Relaxed point defects in Bi2Ge3O9 (P63/m)

Each is one defect in a periodic cell, named by the atoms that it adds and removes. Nearby atoms may have rearranged, and its site needn't be the most stable one. Unless it was free, the lattice is the bulk crystal's, which may come from another functional.

Mg in place of one Bi atom (Bi11Ge18MgO54, charge -1), loosely relaxed in r2SCAN:
84
Lattice="0 0 9.9035 10.5022 6.0635 0 0 12.1269 0" pbc="T T T"
Bi 3.503 10.098 0.252
Bi 6.997 16.163 0.318
O 1.776 8.026 0.935
O 6.164 9.651 0.93
O 2.565 12.645 0.936
O 2.294 3.613 0.985
O 8.972 8.338 0.995
O 9.742 12.302 0.987
O 6.46 6.693 1.176
O 4.983 14.373 1.167
O 9.572 15.31 1.178
O 4.655 4.901 2.267
O 8.923 5.644 2.263
O 7.433 13.699 2.25
Ge 2.988 4.306 2.445
Ge 9.238 7.384 2.447
Ge 8.783 12.557 2.441
Ge 5.312 6.561 2.481
Ge 2.225 7.392 2.504
O 3.987 7.743 2.467
Ge 6.488 10.356 2.5
O 1.216 10.865 2.466
O 5.303 11.706 2.464
Ge 1.791 12.567 2.504
Ge 5.668 13.443 2.474
Ge 10.032 16.372 2.481
O 0.476 1.581 2.77
O 1.895 5.683 2.772
O 8.134 10.922 2.768
O 2.659 3.353 3.871
O 8.592 8.14 3.884
O 1.701 8.336 3.883
O 5.936 9.426 3.877
O 2.872 12.548 3.883
O 9.762 12.751 3.874
O 6.078 6.44 4.063
O 5.392 14.167 4.057
O 9.543 15.771 4.064
Bi 3.498 10.111 4.621
Bi 10.499 10.093 4.666
Bi 7.009 16.172 4.679
Bi 6.928 8.047 5.248
Bi 0.007 8.166 5.248
Bi 3.577 14.099 5.246
O 0.961 2.593 5.94
O 0.768 5.594 5.928
O 1.775 9.99 5.939
O 8.765 9.991 5.935
O 4.258 11.662 5.942
O 5.289 3.885 5.991
O 7.732 5.606 5.994
O 4.474 8.693 5.954
O 7.996 14.766 6
Ge 0.517 1.787 7.438
O 3.029 4.444 7.42
Ge 4.793 4.752 7.432
Ge 1.695 5.619 7.42
Ge 8.722 5.598 7.441
O 5.159 6.48 7.366
O 2.329 7.302 7.365
O 9.336 7.28 7.442
Ge 4.006 7.853 7.418
O 6.518 10.49 7.39
Ge 1.3 10.794 7.421
Ge 8.292 10.783 7.431
Ge 5.2 11.666 7.418
O 1.658 12.525 7.395
O 8.642 12.526 7.423
O 5.812 13.352 7.379
Ge 7.492 13.898 7.438
O 10.036 16.544 7.389
O 0.976 2.608 8.896
O 5.26 3.991 8.938
O 0.764 5.616 8.884
O 7.819 5.565 8.94
O 4.478 8.659 8.895
O 1.78 9.961 8.88
O 8.773 9.98 8.892
O 4.247 11.659 8.883
O 7.913 14.682 8.946
Bi 3.269 2.151 9.627
Bi 0.005 7.825 9.627
Bi 7.227 8.215 9.629
Mg 0.005 4.058 9.843

Mg in place of one Bi atom (Bi11Ge18MgO54, charge +1), loosely relaxed in r2SCAN:
84
Lattice="0 0 9.9035 10.5022 6.0635 0 0 12.1269 0" pbc="T T T"
Bi 7.038 4.064 0.293
Bi 3.421 10.192 0.322
Mg 0.324 3.05 0.402
O 8.833 8.327 0.849
O 1.772 8.295 0.947
O 2.332 3.422 0.975
O 6.212 6.6 1.019
O 5.993 9.516 1.018
O 2.782 12.559 1.038
O 9.524 15.772 0.967
O 5.141 14.381 1.104
O 9.892 12.798 1.155
O 0.468 1.724 2.228
O 4.571 4.882 2.319
Ge 2.893 4.318 2.386
Ge 2.116 7.432 2.434
Ge 9.185 7.479 2.37
O 8.15 10.924 2.397
O 7.462 13.789 2.411
O 1.765 5.699 2.483
O 8.809 5.762 2.46
Ge 5.203 6.551 2.466
O 3.895 7.731 2.549
Ge 6.465 10.376 2.478
O 5.333 11.758 2.507
Ge 8.778 12.603 2.472
Ge 1.802 12.654 2.486
Ge 5.698 13.492 2.502
Ge 9.958 16.51 2.5
O 1.127 11.002 2.588
O 2.502 3.518 3.907
O 6.211 6.499 3.898
O 1.581 8.259 3.882
O 8.712 8.274 3.854
O 5.979 9.481 3.916
O 2.736 12.737 3.948
O 9.433 15.633 3.921
O 9.602 12.548 4.038
O 5.294 14.301 4.014
Bi 10.464 10.231 4.611
Bi 6.921 4.104 4.653
Bi 3.55 9.869 4.764
Bi 3.506 2.157 5.225
Bi 6.999 8.031 5.191
Bi 10.405 14.193 5.24
O 5.074 4.154 5.824
O 4.314 8.164 5.835
O 8.653 10.145 5.826
O 0.766 5.687 5.945
O 7.634 5.684 5.994
O 7.89 14.917 6.073
O 0.977 2.978 6.19
O 1.917 9.626 6.223
O 4.518 11.188 6.152
O 1.578 12.449 6.793
Ge 0.569 1.714 7.339
O 9.339 7.348 7.3
Ge 8.519 10.982 7.345
O 5.916 13.218 7.334
O 10.002 16.581 7.29
Ge 1.648 5.378 7.421
Ge 8.705 5.665 7.392
Ge 1.28 10.795 7.364
O 8.803 12.711 7.367
Ge 4.791 4.74 7.458
Ge 3.839 7.751 7.491
Ge 7.496 13.976 7.487
O 3.037 4.31 7.636
Ge 5.385 11.523 7.614
O 5.049 6.451 7.823
O 2.229 7.029 7.849
O 6.897 10.566 7.978
O 9.816 10.217 8.454
O 5.534 3.722 8.664
O 4.375 8.948 8.658
O 0.443 5.03 8.807
O 7.843 5.652 8.924
O 1.13 1.974 8.964
O 1.63 10.318 9.017
O 4.368 11.763 9.026
O 8.005 14.642 9.033
Bi 6.909 8.089 9.595
Bi 3.508 14.074 9.587
Bi 10.451 14.295 9.645

Mg in place of one Bi atom (Bi11Ge18MgO54, atomic moments summing to 0.9 μB), loosely relaxed in r2SCAN:
84
Lattice="0 0 9.9035 10.5022 6.0635 0 0 12.1269 0" pbc="T T T"
Mg 0.293 3.523 0.069
Bi 7.025 4.06 0.291
Bi 3.426 10.149 0.281
O 2.286 3.482 0.939
O 1.871 8.206 0.864
O 8.95 8.271 0.887
O 9.564 15.8 0.944
O 6.231 6.586 0.988
O 6.078 9.458 1.022
O 2.71 12.555 1.045
O 5.046 14.411 1.157
O 10.116 12.989 1.465
O 4.592 4.874 2.28
O 8.199 10.985 2.284
O 7.459 13.803 2.317
Ge 2.924 4.268 2.386
Ge 5.203 6.554 2.43
Ge 2.071 7.377 2.41
Ge 9.267 7.467 2.432
Ge 6.532 10.387 2.439
O 5.369 11.746 2.374
O 8.85 5.751 2.533
O 3.865 7.699 2.541
Ge 8.794 12.656 2.547
Ge 5.698 13.483 2.481
Ge 9.965 16.472 2.517
O 0.526 1.663 2.583
O 1.803 5.639 2.619
O 1.154 10.916 2.614
Ge 1.822 12.578 2.557
O 2.603 3.347 3.841
O 1.511 8.237 3.827
O 8.642 8.341 3.812
O 6.193 6.52 3.879
O 6.011 9.582 3.921
O 9.403 15.57 3.913
O 2.855 12.556 3.968
O 5.366 14.187 4.064
O 9.452 12.539 4.178
Bi 6.906 4.073 4.663
Bi 3.559 9.973 4.68
Bi 10.458 10.194 4.674
Bi 6.965 8.071 5.176
Bi 3.547 14.167 5.239
Bi 10.402 14.161 5.261
O 5.07 4.101 5.837
O 4.412 8.31 5.787
O 8.644 10.101 5.845
O 7.614 5.643 5.997
O 0.755 5.651 6.02
O 4.463 11.381 6.02
O 0.98 2.805 6.065
O 7.878 14.896 6.094
O 1.965 9.673 6.167
O 1.628 12.428 6.924
O 10.017 16.532 7.221
Ge 0.559 1.689 7.345
O 9.349 7.279 7.278
Ge 4.768 4.762 7.441
Ge 8.71 5.605 7.368
Ge 3.906 7.827 7.41
Ge 1.29 10.752 7.367
Ge 8.423 10.889 7.395
O 8.715 12.632 7.377
O 5.842 13.271 7.401
Ge 1.65 5.521 7.524
Ge 5.283 11.564 7.549
Ge 7.471 13.934 7.497
O 3.016 4.392 7.628
O 5.072 6.486 7.71
O 2.266 7.197 7.718
O 6.72 10.533 7.843
O 4.392 9.011 8.6
O 9.377 10.073 8.634
O 5.495 3.792 8.696
O 1.088 2.099 8.949
O 7.89 5.616 8.925
O 4.206 11.759 8.927
O 0.647 5.29 8.982
O 1.588 10.206 9.014
O 7.977 14.623 9.037
Bi 3.406 1.97 9.607
Bi 7.091 8.07 9.632
Bi 10.49 14.265 9.675
